Relaxed structures from a DFT study of W on Si's site in SiC (P63mc)

They can include metastable forms and reference structures, such as a clean host or a free molecule. Learned potentials proposed many of the starting structures, and made any amorphous part.

A periodic cell (C48Si47W, charge +2), relaxed in HSE06:
96
Lattice="0 0 10.0772 9.2335 5.3309 0 0 10.6619 0" pbc="T T T"
Si 1.55 2.726 0.016
Si 4.611 2.663 0.005
Si 0.002 5.337 0.004
Si 3.079 5.332 0.005
Si 6.097 5.311 0.015
Si 1.588 7.956 0.015
Si 4.622 7.993 0.004
Si 7.683 8.058 0.015
Si 3.135 10.643 0.016
Si 6.158 10.662 0.004
Si 7.65 13.287 0.015
C -0.001 0.001 1.904
C 1.54 2.671 1.89
C 0 5.334 1.888
C 3.078 5.331 1.888
C 6.149 5.33 1.89
C 1.542 7.994 1.89
C 4.618 7.995 1.888
C 7.691 8.001 1.89
C 3.083 10.662 1.89
C 6.156 10.661 1.887
C 4.616 13.326 1.888
C 7.692 13.322 1.89
Si 3.081 1.78 2.526
Si 4.604 4.436 2.527
Si 7.649 4.416 2.539
Si 1.539 4.455 2.527
Si 0 7.102 2.526
Si 3.086 7.1 2.527
Si 6.149 7.109 2.526
Si 9.232 7.159 2.539
Si 1.582 9.749 2.539
Si 4.627 9.768 2.527
Si 7.692 9.785 2.527
Si 6.145 12.431 2.527
C 3.075 1.777 4.414
C 1.537 4.447 4.415
C 4.613 4.439 4.415
C 7.693 4.441 4.419
C 0 7.111 4.415
C 3.081 7.106 4.415
C 6.156 7.106 4.415
C 9.232 7.11 4.419
C 1.54 9.774 4.419
C 4.619 9.771 4.415
C 7.694 9.777 4.415
C 6.152 12.437 4.414
Si 0 0.001 5.027
Si 1.545 2.674 5.031
Si -0.001 5.333 5.038
Si 3.078 5.331 5.038
Si 6.144 5.331 5.032
Si 1.544 7.988 5.032
Si 4.618 7.996 5.039
Si 7.687 8.006 5.032
Si 3.089 10.664 5.032
Si 6.155 10.662 5.039
Si 4.616 13.326 5.038
Si 7.691 13.317 5.032
C 0 0 6.944
C 1.538 2.673 6.924
C 4.616 2.666 6.927
C 0 5.332 6.926
C 3.078 5.331 6.925
C 6.15 5.327 6.924
C 1.546 7.995 6.924
C 4.619 7.995 6.927
C 7.694 8.002 6.924
C 3.083 10.66 6.924
C 6.156 10.662 6.926
C 7.69 13.324 6.925
Si 1.563 0.903 7.503
Si 7.67 6.233 7.503
Si 0.002 8.857 7.503
Si 0 3.561 7.551
Si 3.083 3.559 7.551
Si 6.151 3.55 7.551
Si 1.542 6.214 7.551
Si 4.61 6.221 7.552
Si 3.086 8.883 7.551
Si 6.152 8.891 7.552
Si 7.694 11.544 7.552
Si 4.625 11.553 7.551
C 1.599 0.924 9.434
C 3.087 3.56 9.449
C 1.544 6.212 9.448
C 4.606 6.223 9.449
C 7.632 6.258 9.434
C 0.003 8.812 9.434
C 3.083 8.885 9.45
C 6.15 8.893 9.449
C 7.694 11.539 9.449
C 4.626 11.555 9.449
C 0.002 3.558 9.45
C 6.155 3.553 9.451
W -0.001 0 10.031

A periodic cell (C48Si47W, charge +1, net moment 1 μB), relaxed in HSE06:
96
Lattice="0 0 10.0772 9.2335 5.3309 0 0 10.6619 0" pbc="T T T"
Si 1.558 2.705 0.008
Si 4.619 2.668 0.003
Si 0.005 5.334 0.004
Si 3.084 5.329 0.006
Si 6.113 5.33 0.011
Si 1.585 7.949 0.015
Si 4.621 8.001 0.003
Si 7.676 8.06 0.014
Si 3.117 10.661 0.007
Si 6.154 10.667 0.006
Si 7.668 13.289 0.013
C 1.539 2.665 1.889
C 4.617 2.666 1.889
C 0 5.332 1.89
C 3.077 5.329 1.891
C 6.148 5.331 1.894
C 1.545 7.992 1.896
C 4.617 7.996 1.889
C 7.694 8.003 1.896
C 3.077 10.662 1.889
C 6.153 10.662 1.891
C 7.689 13.32 1.895
C 9.212 15.976 1.943
Si 3.079 1.778 2.522
Si 1.537 4.448 2.524
Si 4.607 4.439 2.526
Si 3.083 7.102 2.529
Si 6.151 7.11 2.525
Si 9.232 7.13 2.535
Si 1.559 9.76 2.538
Si 4.62 9.77 2.523
Si 7.692 9.782 2.528
Si 6.147 12.432 2.527
Si 9.232 12.435 2.526
Si 7.658 4.422 2.551
C 3.077 1.777 4.412
C 1.537 4.446 4.412
C 4.612 4.441 4.415
C 7.684 4.437 4.437
C 3.08 7.105 4.418
C 6.154 7.107 4.417
C 9.231 7.108 4.425
C 1.539 9.771 4.427
C 4.619 9.771 4.412
C 7.694 9.778 4.417
C 6.151 12.437 4.417
C 9.232 12.439 4.418
Si 1.543 2.674 5.031
Si 4.616 2.666 5.039
Si 0 5.331 5.041
Si 3.077 5.33 5.039
Si 6.145 5.331 5.04
Si 9.23 5.328 5.042
Si 1.542 7.989 5.037
Si 4.617 7.997 5.041
Si 7.689 8.004 5.035
Si 3.087 10.662 5.032
Si 6.155 10.662 5.039
Si 7.69 13.318 5.041
C 1.543 2.679 6.914
C 4.619 2.667 6.927
C 0.002 5.332 6.929
C 3.08 5.332 6.925
C 6.147 5.33 6.926
C 1.547 7.991 6.926
C 4.618 7.998 6.929
C 7.693 8.008 6.924
C 3.091 10.659 6.915
C 6.157 10.664 6.925
C 7.69 13.322 6.929
C -0.001 0 6.962
Si 1.575 0.91 7.513
Si 7.666 6.24 7.525
Si 0.003 8.852 7.529
Si 0.004 3.558 7.555
Si 3.085 3.56 7.554
Si 6.156 3.555 7.556
Si 1.544 6.213 7.559
Si 4.611 6.224 7.558
Si 3.083 8.887 7.556
Si 6.152 8.894 7.558
Si 7.696 11.544 7.559
Si 4.625 11.554 7.554
C 1.625 0.944 9.398
C 7.602 6.305 9.428
C 0.023 8.76 9.435
C 0.006 3.559 9.454
C 3.095 3.564 9.45
C 6.166 3.561 9.455
C 1.554 6.197 9.453
C 4.603 6.228 9.454
C 3.084 8.889 9.454
C 6.143 8.909 9.452
C 7.693 11.533 9.454
C 4.63 11.561 9.451
W 9.216 15.982 10.01

A periodic cell (C48Si47W, net moment 2 μB), relaxed in HSE06:
96
Lattice="0 0 10.0772 9.2335 5.3309 0 0 10.6619 0" pbc="T T T"
Si 1.564 2.7 0.006
Si 4.622 2.668 0
Si 3.078 5.331 0.003
Si 6.114 5.339 0.005
Si 1.556 7.957 0.005
Si 7.668 8.032 0.004
Si 3.12 10.666 0.006
Si 6.156 10.662 0.004
Si 7.68 13.288 0.006
C 0 0.002 1.944
C 1.54 2.668 1.894
C 4.618 2.666 1.889
C 0 5.332 1.888
C 3.077 5.33 1.891
C 6.152 5.33 1.894
C 1.541 7.994 1.893
C 4.617 7.996 1.888
C 7.693 8 1.892
C 3.08 10.662 1.894
C 6.155 10.662 1.891
C 7.692 13.326 1.894
Si 3.079 1.778 2.522
Si 1.537 4.445 2.521
Si 4.612 4.441 2.522
Si 7.693 4.443 2.533
Si 3.079 7.105 2.521
Si 6.154 7.108 2.52
Si 9.231 7.11 2.532
Si 1.538 9.772 2.532
Si 4.618 9.771 2.521
Si 7.693 9.777 2.521
Si 6.152 12.436 2.522
Si 9.232 12.438 2.521
C 0 1.788 4.43
C 3.077 1.776 4.416
C 1.538 4.448 4.412
C 4.613 4.439 4.412
C 7.685 4.438 4.431
C -0.001 7.109 4.415
C 3.082 7.106 4.412
C 6.155 7.108 4.414
C 1.547 9.769 4.43
C 4.62 9.77 4.412
C 7.694 9.779 4.412
C 6.151 12.437 4.413
Si 0 0.001 5.043
Si 1.541 2.674 5.037
Si 4.616 2.665 5.04
Si 0.001 5.333 5.038
Si 3.079 5.331 5.036
Si 6.148 5.329 5.037
Si 1.545 7.992 5.036
Si 4.618 7.996 5.039
Si 7.693 8.005 5.036
Si 3.085 10.659 5.037
Si 6.155 10.662 5.037
Si 7.689 13.322 5.037
C 1.545 2.679 6.917
C 4.618 2.666 6.929
C 0 5.329 6.927
C 3.078 5.331 6.922
C 6.142 5.329 6.918
C 1.548 7.984 6.917
C 4.615 7.998 6.928
C 7.689 8.011 6.917
C 3.092 10.66 6.918
C 6.156 10.662 6.922
C 7.686 13.316 6.918
C -0.001 0 6.97
Si 1.577 0.91 7.539
Si 7.658 6.242 7.539
Si 0.001 8.842 7.539
Si 0.001 3.552 7.556
Si 3.084 3.561 7.559
Si 6.159 3.556 7.556
Si 1.542 6.212 7.559
Si 4.61 6.221 7.559
Si 3.076 8.886 7.556
Si 6.151 8.892 7.558
Si 7.693 11.543 7.559
Si 4.626 11.552 7.559
C 1.681 0.971 9.405
C 7.552 6.302 9.405
C 0 8.722 9.405
C 0.001 3.551 9.453
C 3.099 3.572 9.454
C 6.163 3.558 9.454
C 1.55 6.192 9.452
C 4.588 6.226 9.454
C 3.076 8.887 9.453
C 6.137 8.909 9.452
C 7.687 11.523 9.454
C 4.644 11.559 9.454
W 0.002 0.002 9.95
Si 0 5.327 10.076
Si 4.614 7.998 10.076

A periodic cell (C48Si47W, charge -1, net moment 3 μB), relaxed in HSE06:
96
Lattice="0 0 10.0772 9.2335 5.3309 0 0 10.6619 0" pbc="T T T"
Si 1.559 2.69 0.006
Si 3.079 5.333 0.003
Si 6.146 5.327 0.002
Si 3.112 10.668 0.005
Si 6.157 10.662 0.003
Si 7.686 13.321 0.003
C 1.546 2.675 1.896
C 4.619 2.667 1.885
C 0.003 5.333 1.889
C 3.079 5.333 1.892
C 6.151 5.334 1.893
C 1.543 7.997 1.891
C 4.62 7.998 1.889
C 7.697 8 1.891
C 3.089 10.663 1.896
C 6.158 10.662 1.892
C 7.695 13.322 1.893
C 0.022 10.673 1.981
Si 0.008 1.776 2.532
Si 3.079 1.778 2.52
Si 1.54 4.446 2.518
Si 4.616 4.445 2.517
Si 7.708 4.45 2.496
Si 3.081 7.107 2.516
Si 6.156 7.105 2.518
Si 1.543 9.78 2.535
Si 4.621 9.773 2.518
Si 7.695 9.777 2.517
Si 6.157 12.438 2.517
Si 9.23 12.441 2.518
C 3.073 1.774 4.416
C 1.536 4.448 4.413
C 4.608 4.437 4.41
C 7.683 4.436 4.422
C 3.084 7.104 4.41
C 6.156 7.106 4.415
C 9.231 7.122 4.434
C 1.55 9.765 4.436
C 4.62 9.769 4.413
C 7.694 9.78 4.41
C 6.146 12.435 4.41
C 9.232 12.441 4.414
Si 1.537 2.673 5.04
Si 4.613 2.663 5.039
Si -0.001 5.336 5.04
Si 3.078 5.33 5.037
Si 6.15 5.324 5.032
Si 9.23 5.33 5.042
Si 1.546 7.99 5.037
Si 4.62 7.994 5.04
Si 7.692 8.006 5.037
Si 3.084 10.657 5.041
Si 6.155 10.663 5.037
Si 7.685 13.327 5.032
C 1.542 2.679 6.919
C 4.614 2.665 6.926
C 3.077 5.33 6.923
C 6.139 5.327 6.912
C 1.549 7.984 6.916
C 4.617 7.995 6.929
C 7.688 8.012 6.915
C 3.091 10.658 6.92
C 6.154 10.662 6.923
C 9.232 10.663 6.929
C 7.683 13.315 6.912
C 0.001 0.001 6.968
Si 7.655 6.24 7.541
Si 9.231 14.171 7.542
Si 1.576 0.91 7.557
Si 3.081 3.558 7.566
Si 6.156 3.554 7.556
Si 1.542 6.213 7.563
Si 4.61 6.218 7.569
Si 3.076 8.883 7.559
Si 6.152 8.892 7.564
Si 9.232 8.884 7.559
Si 7.691 11.546 7.569
Si 4.622 11.551 7.565
C 1.698 0.981 9.409
C 6.149 3.55 9.445
C 7.528 6.314 9.388
C 9.231 14.024 9.389
C 0 3.556 9.453
C 3.091 3.578 9.457
C 1.548 6.191 9.454
C 4.589 6.221 9.46
C 3.079 8.884 9.453
C 6.136 8.908 9.456
C 7.682 11.527 9.46
C 4.645 11.552 9.456
W 9.216 5.321 9.975
Si 4.615 2.666 10.07
Si 1.553 7.96 10.074
Si 4.614 7.993 10.075
Si 7.672 8.025 10.074
Si 9.227 10.662 10.075

A periodic cell (C48Si47W, charge -2), relaxed in HSE06:
96
Lattice="0 0 10.0772 9.2335 5.3309 0 0 10.6619 0" pbc="T T T"
Si 1.569 2.699 0.025
Si 4.622 2.678 0.004
Si 0 5.332 0.005
Si 3.077 5.34 0.013
Si 6.116 5.359 0.021
Si 1.542 7.964 0.025
Si 4.611 8.007 0.005
Si 7.66 8.025 0.024
Si 3.116 10.685 0.024
Si 6.157 10.669 0.012
Si 7.692 13.293 0.022
C 0.002 0.01 1.818
C 1.545 2.684 1.911
C 4.617 2.673 1.897
C 0.001 5.342 1.899
C 3.079 5.34 1.906
C 6.146 5.336 1.908
C 1.546 7.998 1.91
C 4.619 8.005 1.899
C 7.69 8.014 1.91
C 3.09 10.671 1.91
C 6.156 10.67 1.905
C 7.688 13.328 1.909
Si 3.076 1.784 2.531
Si 4.616 4.448 2.534
Si 1.537 4.455 2.536
Si 7.728 4.47 2.489
Si 0 7.12 2.529
Si 3.08 7.117 2.534
Si 6.157 7.113 2.528
Si 9.232 7.079 2.486
Si 1.506 9.802 2.487
Si 4.618 9.779 2.536
Si 7.696 9.784 2.534
Si 6.153 12.448 2.535
C 3.075 1.785 4.426
C 4.612 4.444 4.425
C 1.537 4.459 4.425
C 7.7 4.453 4.412
C 0.001 7.118 4.424
C 3.085 7.114 4.424
C 6.157 7.115 4.423
C 9.231 7.115 4.41
C 1.537 9.781 4.411
C 4.623 9.777 4.425
C 7.696 9.788 4.424
C 6.149 12.446 4.425
Si 1.527 2.675 5.041
Si 6.161 5.332 5.041
Si 1.544 8.011 5.043
Si 7.701 8.005 5.043
Si 3.074 10.66 5.041
Si 7.692 13.343 5.042
Si 0.003 0.01 5.081
Si 4.613 2.67 5.058
Si 0 5.345 5.058
Si 3.08 5.34 5.053
Si 4.622 8.002 5.058
Si 6.158 10.671 5.054
C 1.536 2.693 6.915
C 4.617 2.674 6.944
C 3.079 5.337 6.934
C 6.142 5.331 6.916
C 1.551 7.99 6.919
C 4.614 8.002 6.944
C 7.687 8.019 6.919
C 3.094 10.659 6.915
C 6.154 10.67 6.935
C 9.231 10.667 6.943
C 7.682 13.327 6.917
C 0.005 0.01 6.973
Si 1.578 0.919 7.581
Si 3.076 3.561 7.574
Si 6.172 3.57 7.575
Si 1.541 6.225 7.57
Si 4.617 6.223 7.57
Si 7.663 6.244 7.586
Si 0 8.856 7.586
Si 3.063 8.9 7.571
Si 6.154 8.894 7.572
Si 9.23 8.875 7.571
Si 4.617 11.557 7.574
Si 7.692 11.56 7.57
C 1.775 1.034 9.393
C 7.465 6.357 9.396
C 9.232 13.96 9.397
C 3.102 3.592 9.467
C 6.164 3.567 9.471
C 1.554 6.189 9.464
C 4.576 6.234 9.466
C 3.07 8.896 9.467
C 6.13 8.926 9.465
C 9.231 8.884 9.467
C 7.682 11.521 9.466
C 4.656 11.565 9.467
W 0.011 0.014 9.608

A periodic cell (C48Si47W, charge -4), relaxed in HSE06:
96
Lattice="0 0 10.0772 9.2335 5.3309 0 0 10.6619 0" pbc="T T T"
Si 1.556 2.689 0.019
Si 3.068 5.337 0.002
Si 6.149 5.325 0.005
Si 1.536 7.958 0.007
Si 7.663 8.009 0.006
Si 3.113 10.667 0.019
Si 6.153 10.653 0.002
Si 7.685 13.327 0.006
C 0.03 10.675 1.828
C 1.549 2.685 1.904
C 4.616 2.665 1.883
C 0.003 5.336 1.89
C 3.082 5.335 1.897
C 6.149 5.33 1.893
C 1.548 7.992 1.897
C 4.625 7.997 1.892
C 7.696 8.005 1.896
C 3.1 10.66 1.904
C 6.162 10.664 1.898
C 7.69 13.321 1.895
Si 7.744 15.131 2.425
Si 0.013 1.734 2.471
Si 3.071 1.774 2.514
Si 1.539 4.447 2.515
Si 4.618 4.445 2.516
Si 3.085 7.108 2.516
Si 6.16 7.1 2.512
Si 1.51 9.803 2.476
Si 4.623 9.77 2.516
Si 7.697 9.778 2.518
Si 6.159 12.44 2.515
Si 9.228 12.447 2.512
C 3.075 1.775 4.413
C 4.611 4.436 4.411
C 7.697 4.443 4.386
C 1.536 4.452 4.412
C 3.085 7.106 4.412
C 6.158 7.104 4.411
C 9.231 7.109 4.403
C 1.54 9.77 4.405
C 4.624 9.765 4.413
C 7.697 9.78 4.413
C 6.147 12.436 4.411
C 9.232 12.442 4.411
Si 1.527 2.667 5.032
Si 4.612 2.663 5.047
Si 0 5.339 5.05
Si 3.08 5.332 5.042
Si 6.167 5.321 5.029
Si 1.542 8.002 5.035
Si 4.625 7.991 5.049
Si 7.702 7.995 5.035
Si 3.074 10.651 5.032
Si 6.159 10.663 5.043
Si 7.692 13.342 5.029
Si 0.001 10.661 5.069
C 1.534 2.687 6.903
C 4.618 2.666 6.933
C 3.076 5.329 6.922
C 6.14 5.324 6.905
C 1.549 7.983 6.911
C 4.615 7.995 6.933
C 7.688 8.01 6.911
C 3.096 10.646 6.904
C 6.154 10.661 6.923
C 9.231 10.66 6.934
C 7.68 13.317 6.904
C 0.01 10.664 6.956
Si 1.579 0.911 7.58
Si 3.073 3.553 7.566
Si 6.174 3.564 7.567
Si 1.541 6.218 7.564
Si 4.616 6.216 7.57
Si 7.668 6.227 7.581
Si 3.061 8.89 7.569
Si 6.156 8.886 7.565
Si 9.23 8.865 7.569
Si 4.615 11.546 7.566
Si 7.691 11.552 7.571
Si 9.227 14.185 7.581
C 7.447 6.347 9.381
C 1.805 11.702 9.389
C 9.221 13.939 9.384
C 6.132 3.542 9.452
C 3.085 3.591 9.455
C 1.542 6.181 9.454
C 4.572 6.217 9.463
C 3.071 8.878 9.46
C 6.126 8.909 9.456
C 9.223 8.884 9.459
C 4.653 11.542 9.454
C 7.669 11.517 9.462
W 0.037 0.021 9.601
Si 4.598 2.657 10.064
Si 4.606 7.988 10.073
Si 9.219 10.659 10.072

A periodic cell (C48Si47W, charge -3, net moment 1 μB), relaxed in HSE06:
96
Lattice="0 0 10.0772 9.2335 5.3309 0 0 10.6619 0" pbc="T T T"
Si 1.562 2.7 0.021
Si 3.073 5.343 0.009
Si 6.131 5.347 0.01
Si 1.538 7.964 0.016
Si 4.607 8.002 0.003
Si 7.66 8.023 0.015
Si 3.115 10.678 0.021
Si 6.156 10.665 0.009
Si 9.225 10.665 0.002
Si 7.689 13.313 0.011
C 0.017 0.016 1.824
C 1.546 2.689 1.909
C 4.614 2.672 1.893
C 0.003 5.345 1.898
C 3.08 5.342 1.904
C 6.147 5.338 1.901
C 1.548 7.998 1.904
C 4.623 8.004 1.899
C 7.694 8.015 1.904
C 3.096 10.669 1.909
C 6.16 10.672 1.904
C 7.689 13.33 1.902
Si 0.005 1.746 2.48
Si 3.073 1.783 2.525
Si 4.617 4.45 2.526
Si 1.539 4.455 2.529
Si 7.736 4.475 2.46
Si 3.083 7.117 2.528
Si 6.161 7.111 2.523
Si 1.508 9.805 2.482
Si 4.622 9.779 2.529
Si 7.697 9.785 2.528
Si 6.155 12.45 2.527
Si 9.231 12.455 2.522
C 3.073 1.783 4.422
C 4.611 4.443 4.419
C 1.536 4.46 4.421
C 7.699 4.455 4.4
C 0 7.121 4.42
C 3.086 7.115 4.421
C 6.16 7.114 4.42
C 9.231 7.116 4.407
C 1.54 9.78 4.408
C 4.625 9.774 4.422
C 7.698 9.79 4.421
C 6.148 12.447 4.42
Si 1.526 2.676 5.04
Si 6.163 5.331 5.038
Si 1.544 8.012 5.043
Si 7.703 8.005 5.043
Si 3.075 10.658 5.04
Si 7.692 13.348 5.038
Si 0.005 0.009 5.078
Si 4.611 2.67 5.055
Si 0 5.349 5.058
Si 3.08 5.341 5.05
Si 4.625 8 5.057
Si 6.159 10.672 5.051
C 1.535 2.696 6.911
C 4.617 2.674 6.941
C 3.078 5.337 6.93
C 6.141 5.332 6.914
C 1.547 7.99 6.919
C 4.614 8.003 6.941
C 7.686 8.018 6.919
C 3.097 10.656 6.912
C 6.155 10.67 6.931
C 9.231 10.668 6.942
C 7.68 13.327 6.913
C 0.011 0.013 6.964
Si 1.58 0.92 7.579
Si 3.075 3.562 7.574
Si 6.174 3.573 7.573
Si 1.541 6.225 7.571
Si 4.616 6.224 7.572
Si 7.667 6.236 7.589
Si 3.061 8.899 7.572
Si 6.155 8.895 7.571
Si 9.23 8.873 7.572
Si 4.616 11.556 7.573
Si 7.691 11.561 7.573
Si 9.227 14.194 7.587
C 1.799 1.046 9.39
C 7.453 6.357 9.393
C 9.225 13.951 9.393
C 3.094 3.596 9.465
C 6.147 3.558 9.463
C 1.548 6.187 9.462
C 4.572 6.232 9.466
C 3.07 8.89 9.465
C 6.125 8.922 9.463
C 9.226 8.889 9.465
C 7.675 11.521 9.466
C 4.655 11.558 9.464
W 0.035 0.029 9.603
Si 4.611 2.672 10.074

A periodic cell (C48Si47W, charge -1, net moment 1 μB), relaxed in HSE06:
96
Lattice="0 0 10.0772 9.2335 5.3309 0 0 10.6619 0" pbc="T T T"
Si 1.569 2.69 0.018
Si 4.624 2.678 0.004
Si 0.001 5.334 0.004
Si 3.083 5.335 0.009
Si 6.127 5.355 0.022
Si 1.563 7.956 0.022
Si 4.613 8.008 0.004
Si 7.663 8.047 0.021
Si 3.103 10.69 0.017
Si 6.153 10.675 0.009
Si 7.687 13.299 0.024
C 1.541 2.677 1.904
C 4.617 2.675 1.895
C 0.002 5.341 1.895
C 3.079 5.338 1.9
C 6.15 5.342 1.906
C 9.23 5.335 1.879
C 1.547 8.002 1.908
C 4.62 8.006 1.895
C 7.697 8.012 1.907
C 3.082 10.672 1.903
C 6.155 10.671 1.9
C 7.693 13.329 1.908
Si 0.003 1.754 2.512
Si 3.076 1.785 2.526
Si 1.538 4.452 2.528
Si 4.616 4.45 2.528
Si 7.715 4.465 2.508
Si 0.001 7.117 2.528
Si 3.083 7.115 2.529
Si 6.158 7.117 2.528
Si 1.516 9.8 2.511
Si 4.616 9.781 2.527
Si 7.695 9.786 2.528
Si 6.153 12.447 2.529
C 3.075 1.784 4.422
C 4.612 4.445 4.419
C 7.688 4.446 4.43
C 1.537 4.456 4.419
C 0.001 7.117 4.423
C 3.087 7.112 4.418
C 6.157 7.116 4.423
C 9.23 7.116 4.429
C 1.538 9.777 4.429
C 4.62 9.777 4.418
C 7.696 9.791 4.418
C 6.147 12.444 4.419
Si 1.535 2.679 5.04
Si 4.614 2.672 5.05
Si 0.001 5.344 5.05
Si 3.079 5.338 5.045
Si 6.153 5.333 5.04
Si 1.548 8.001 5.038
Si 4.622 8.002 5.05
Si 7.697 8.013 5.038
Si 3.08 10.664 5.04
Si 6.156 10.671 5.045
Si 7.688 13.334 5.04
Si 9.231 5.337 5.068
C 1.542 2.693 6.917
C 4.621 2.676 6.937
C 0 5.341 6.938
C 3.081 5.338 6.929
C 6.141 5.336 6.919
C 1.554 7.989 6.915
C 4.617 8.004 6.938
C 7.689 8.026 6.915
C 3.096 10.663 6.918
C 6.156 10.673 6.929
C 7.685 13.324 6.919
C 0.007 0.014 7.004
Si 1.591 0.926 7.567
Si 0.001 3.559 7.565
Si 3.084 3.567 7.568
Si 6.168 3.569 7.57
Si 1.546 6.221 7.567
Si 4.613 6.226 7.57
Si 7.649 6.257 7.56
Si 0.003 8.841 7.558
Si 3.074 8.896 7.566
Si 6.153 8.902 7.566
Si 4.624 11.561 7.569
Si 7.692 11.556 7.57
C 1.699 0.993 9.408
C 7.505 6.356 9.396
C 0.013 8.653 9.395
C 0.003 3.557 9.463
C 3.101 3.583 9.461
C 6.168 3.571 9.464
C 1.557 6.19 9.461
C 4.588 6.232 9.464
C 3.075 8.9 9.463
C 6.132 8.927 9.46
C 7.684 11.529 9.465
C 4.645 11.568 9.461
W 9.179 15.951 9.772

A periodic cell (C48Si47W, charge +2), relaxed in DD-RSH-CAM:
96
Lattice="0 0 10.0772 9.2335 5.3309 0 0 10.6619 0" pbc="T T T"
Si 1.55 2.726 0.016
Si 4.611 2.663 0.005
Si 0.002 5.338 0.004
Si 3.079 5.332 0.005
Si 6.097 5.311 0.015
Si 1.588 7.957 0.015
Si 4.623 7.993 0.004
Si 7.684 8.059 0.015
Si 3.135 10.642 0.016
Si 6.158 10.662 0.005
Si 7.649 13.287 0.015
C -0.001 0.001 1.905
C 1.54 2.671 1.891
C 0 5.334 1.888
C 3.078 5.331 1.888
C 6.149 5.33 1.89
C 1.542 7.993 1.89
C 4.619 7.995 1.888
C 7.691 8.002 1.891
C 3.083 10.662 1.89
C 6.156 10.661 1.887
C 4.616 13.326 1.888
C 7.692 13.322 1.89
Si 3.081 1.78 2.526
Si 4.604 4.436 2.527
Si 7.648 4.416 2.539
Si 1.539 4.455 2.527
Si 0 7.103 2.526
Si 3.086 7.1 2.527
Si 6.149 7.109 2.526
Si 9.232 7.16 2.539
Si 1.582 9.748 2.539
Si 4.627 9.768 2.527
Si 7.692 9.786 2.527
Si 6.145 12.431 2.527
C 3.075 1.777 4.414
C 1.537 4.447 4.415
C 4.613 4.439 4.415
C 7.692 4.441 4.419
C 0 7.111 4.415
C 3.081 7.106 4.415
C 6.156 7.106 4.415
C 9.232 7.111 4.42
C 1.54 9.774 4.42
C 4.619 9.771 4.415
C 7.694 9.777 4.415
C 6.152 12.437 4.415
Si 0 0.001 5.026
Si 1.545 2.675 5.031
Si -0.001 5.333 5.038
Si 3.078 5.331 5.038
Si 6.144 5.331 5.032
Si 1.544 7.988 5.032
Si 4.618 7.996 5.039
Si 7.687 8.006 5.032
Si 3.09 10.664 5.032
Si 6.155 10.662 5.039
Si 4.617 13.326 5.038
Si 7.691 13.317 5.032
C 0 0 6.943
C 1.538 2.673 6.924
C 4.616 2.666 6.926
C 0 5.332 6.926
C 3.078 5.331 6.925
C 6.149 5.327 6.924
C 1.546 7.994 6.924
C 4.618 7.995 6.927
C 7.694 8.003 6.924
C 3.083 10.66 6.924
C 6.156 10.662 6.926
C 7.69 13.324 6.924
Si 1.563 0.903 7.502
Si 7.671 6.233 7.503
Si 0.002 8.858 7.502
Si 0 3.561 7.551
Si 3.083 3.559 7.551
Si 6.151 3.55 7.551
Si 1.542 6.214 7.551
Si 4.611 6.221 7.552
Si 3.086 8.883 7.551
Si 6.152 8.891 7.552
Si 7.694 11.544 7.552
Si 4.625 11.553 7.551
C 1.598 0.923 9.435
C 3.087 3.56 9.449
C 1.544 6.212 9.448
C 4.606 6.223 9.449
C 7.632 6.258 9.434
C 0.003 8.813 9.434
C 3.083 8.885 9.45
C 6.151 8.894 9.449
C 7.694 11.539 9.449
C 4.626 11.555 9.449
C 0.002 3.558 9.45
C 6.155 3.553 9.451
W 9.232 5.331 10.033

A periodic cell (C48Si47W, charge +1, net moment 1 μB), relaxed in DD-RSH-CAM:
96
Lattice="0 0 10.0772 9.2335 5.3309 0 0 10.6619 0" pbc="T T T"
Si 1.558 2.704 0.008
Si 4.619 2.667 0.003
Si 0.005 5.334 0.004
Si 3.083 5.328 0.005
Si 6.112 5.329 0.011
Si 1.585 7.949 0.015
Si 4.622 8.001 0.003
Si 7.676 8.06 0.014
Si 3.118 10.66 0.007
Si 6.155 10.667 0.005
Si 7.668 13.289 0.012
C 1.539 2.665 1.889
C 4.617 2.666 1.889
C 0 5.332 1.889
C 3.077 5.329 1.89
C 6.147 5.331 1.894
C 1.545 7.992 1.896
C 4.617 7.996 1.889
C 7.694 8.003 1.896
C 3.077 10.662 1.889
C 6.153 10.662 1.89
C 7.689 13.32 1.895
C 9.211 15.976 1.946
Si 3.079 1.778 2.522
Si 1.537 4.448 2.523
Si 4.606 4.439 2.526
Si 3.083 7.102 2.528
Si 6.151 7.11 2.525
Si 9.232 7.131 2.536
Si 1.559 9.76 2.538
Si 4.62 9.77 2.523
Si 7.692 9.782 2.528
Si 6.147 12.432 2.527
Si 9.232 12.435 2.526
Si 7.657 4.421 2.552
C 3.077 1.777 4.412
C 1.537 4.446 4.412
C 4.612 4.44 4.415
C 7.684 4.436 4.438
C 3.08 7.105 4.418
C 6.154 7.107 4.417
C 9.231 7.109 4.426
C 1.539 9.771 4.428
C 4.619 9.771 4.412
C 7.694 9.778 4.417
C 6.151 12.437 4.416
C 9.232 12.439 4.417
Si 1.543 2.674 5.03
Si 4.616 2.666 5.039
Si 0 5.331 5.04
Si 3.077 5.33 5.039
Si 6.144 5.331 5.04
Si 9.229 5.328 5.042
Si 1.542 7.988 5.036
Si 4.617 7.997 5.04
Si 7.689 8.004 5.035
Si 3.087 10.662 5.031
Si 6.155 10.662 5.039
Si 7.689 13.318 5.04
C 1.543 2.679 6.914
C 4.619 2.667 6.927
C 0.002 5.332 6.929
C 3.08 5.332 6.925
C 6.146 5.33 6.926
C 1.547 7.99 6.926
C 4.618 7.998 6.929
C 7.693 8.008 6.924
C 3.092 10.659 6.915
C 6.157 10.664 6.925
C 7.689 13.321 6.928
C -0.001 0 6.962
Si 1.575 0.91 7.512
Si 7.666 6.24 7.526
Si 0.003 8.851 7.528
Si 0.004 3.558 7.555
Si 3.085 3.56 7.554
Si 6.156 3.554 7.556
Si 1.544 6.213 7.558
Si 4.611 6.224 7.558
Si 3.083 8.887 7.556
Si 6.152 8.894 7.558
Si 7.696 11.544 7.559
Si 4.625 11.554 7.554
C 1.625 0.943 9.397
C 7.602 6.304 9.429
C 0.024 8.762 9.435
C 0.006 3.559 9.454
C 3.095 3.563 9.45
C 6.166 3.561 9.455
C 1.554 6.197 9.453
C 4.602 6.228 9.454
C 3.084 8.889 9.454
C 6.143 8.909 9.453
C 7.694 11.533 9.454
C 4.631 11.561 9.451
W 9.217 5.321 10.014
